Relaxed crystal structures

Cs2Zn(N3)4 (Pca21), relaxed in r2SCAN:
{"group": "Pca2_1", "cell": {"a": 21.662, "b": 6.857, "c": 7.417}, "sites": [["Cs", "4a", 0.0156, 0.1769, 0], ["Cs", "4a", 0.1953, 0.1809, 0.2561], ["Zn", "4a", 0.1311, 0.5716, 0.7664], ["N", "4a", 0.0561, 0.2293, 0.4145], ["N", "4a", 0.0571, 0.3383, 0.5337], ["N", "4a", 0.0559, 0.4495, 0.6568], ["N", "4a", 0.0947, 0.8058, 0.2018], ["N", "4a", 0.1091, 0.6721, 0.1167], ["N", "4a", 0.1074, 0.8573, 0.7383], ["N", "4a", 0.1241, 0.532, 0.0317], ["N", "4a", 0.1354, 0.0006, 0.7744], ["N", "4a", 0.1598, 0.1467, 0.8094], ["N", "4a", 0.206, 0.5349, 0.6181], ["N", "4a", 0.2288, 0.6801, 0.5576], ["N", "4a", 0.2479, 0.8164, -0.0032]]}

Rb2Zn(N3)4 (Pca21), relaxed in r2SCAN:
{"group": "Pca2_1", "cell": {"a": 20.611, "b": 6.644, "c": 7.274}, "sites": [["Rb", "4a", 0.014, 0.1789, 0], ["Rb", "4a", 0.1959, 0.1808, 0.2396], ["Zn", "4a", 0.1294, 0.5582, 0.7659], ["N", "4a", 0.0552, 0.2232, 0.399], ["N", "4a", 0.0533, 0.3303, 0.5242], ["N", "4a", 0.0493, 0.4395, 0.6536], ["N", "4a", 0.0934, 0.8185, 0.2004], ["N", "4a", 0.1078, 0.6761, 0.1189], ["N", "4a", 0.1048, 0.8573, 0.7359], ["N", "4a", 0.1227, 0.5275, 0.0372], ["N", "4a", 0.1338, 0.0048, 0.7756], ["N", "4a", 0.1596, 0.1545, 0.815], ["N", "4a", 0.2061, 0.5284, 0.604], ["N", "4a", 0.2271, 0.6827, 0.5431], ["N", "4a", 0.2514, 0.8284, -0.0177]]}

K2Zn(N3)4 (I-42m), relaxed in r2SCAN:
{"group": "I-42m", "cell": {"a": 6.95, "c": 10.665}, "sites": [["K", "4c", 0, 0.5, 0], ["Zn", "2a", 0, 0, 0], ["N", "8i", 0.1657, 0.1657, 0.1057], ["N", "8i", 0.1792, 0.1792, 0.2169], ["N", "8i", 0.1996, 0.1996, 0.3235]]}

Cs2Zn(N3)4 (I-42m), relaxed in r2SCAN:
{"group": "I-42m", "cell": {"a": 7.753, "c": 10.75}, "sites": [["Cs", "4c", 0, 0.5, 0], ["Zn", "2a", 0, 0, 0], ["N", "8i", 0.148, 0.148, 0.1047], ["N", "8i", 0.1658, 0.1658, 0.2141], ["N", "8i", 0.1903, 0.1903, 0.3187]]}

KLiZn(N3)4 (I222), relaxed in r2SCAN:
{"group": "I222", "cell": {"a": 7.471, "b": 7.457, "c": 9.801}, "sites": [["K", "2b", 0.5, 0, 0], ["Li", "2c", 0, 0, 0.5], ["Zn", "2a", 0, 0, 0], ["N", "8k", 0.1691, 0.1223, 0.1264], ["N", "8k", 0.1347, 0.1504, 0.2424], ["N", "8k", 0.1067, 0.1808, 0.3565]]}

Na2Zn(N3)4 (C2/m), relaxed in r2SCAN:
{"group": "C2/m", "cell": {"a": 11.929, "b": 7.351, "c": 5.428, "beta": 115.32}, "sites": [["Na", "4e", 0.25, 0.25, 0], ["Zn", "2a", 0, 0, 0], ["N", "4i", 0.1962, 0, 0.2264], ["N", "4i", 0.228, 0, 0.4665], ["N", "4i", 0.2584, 0, 0.6988], ["N", "8j", -0.0202, 0.2099, 0.2685], ["N", "4h", 0, 0.2051, 0.5]]}

Na2Zn(N3)4 (I-42m), relaxed in r2SCAN:
{"group": "I-42m", "cell": {"a": 5.411, "c": 19.629}, "sites": [["Na", "4d", 0, 0.5, 0.25], ["Zn", "2a", 0, 0, 0], ["N", "8i", 0.2071, 0.2071, 0.0595], ["N", "8i", 0.2249, 0.2249, 0.1187], ["N", "8i", 0.2509, 0.2509, 0.1775]]}

K2Zn(N3)4 (P-4), relaxed in r2SCAN:
{"group": "P-4", "cell": {"a": 8.683, "c": 4.341}, "sites": [["K", "2g", 0, 0.5, 0.1868], ["Zn", "1a", 0, 0, 0], ["N", "4h", 0.1001, 0.1784, 0.211], ["N", "4h", 0.2341, 0.1681, 0.2674], ["N", "4h", 0.3642, 0.1616, 0.3235]]}

Na2Zn(N3)4 (I-42m), relaxed in r2SCAN:
{"group": "I-42m", "cell": {"a": 6.301, "c": 10.775}, "sites": [["Na", "4c", 0, 0.5, 0], ["Zn", "2a", 0, 0, 0], ["N", "8i", 0.1904, 0.1904, 0.0961], ["N", "8i", 0.1991, 0.1991, 0.2071], ["N", "8i", 0.2138, 0.2138, 0.3131]]}
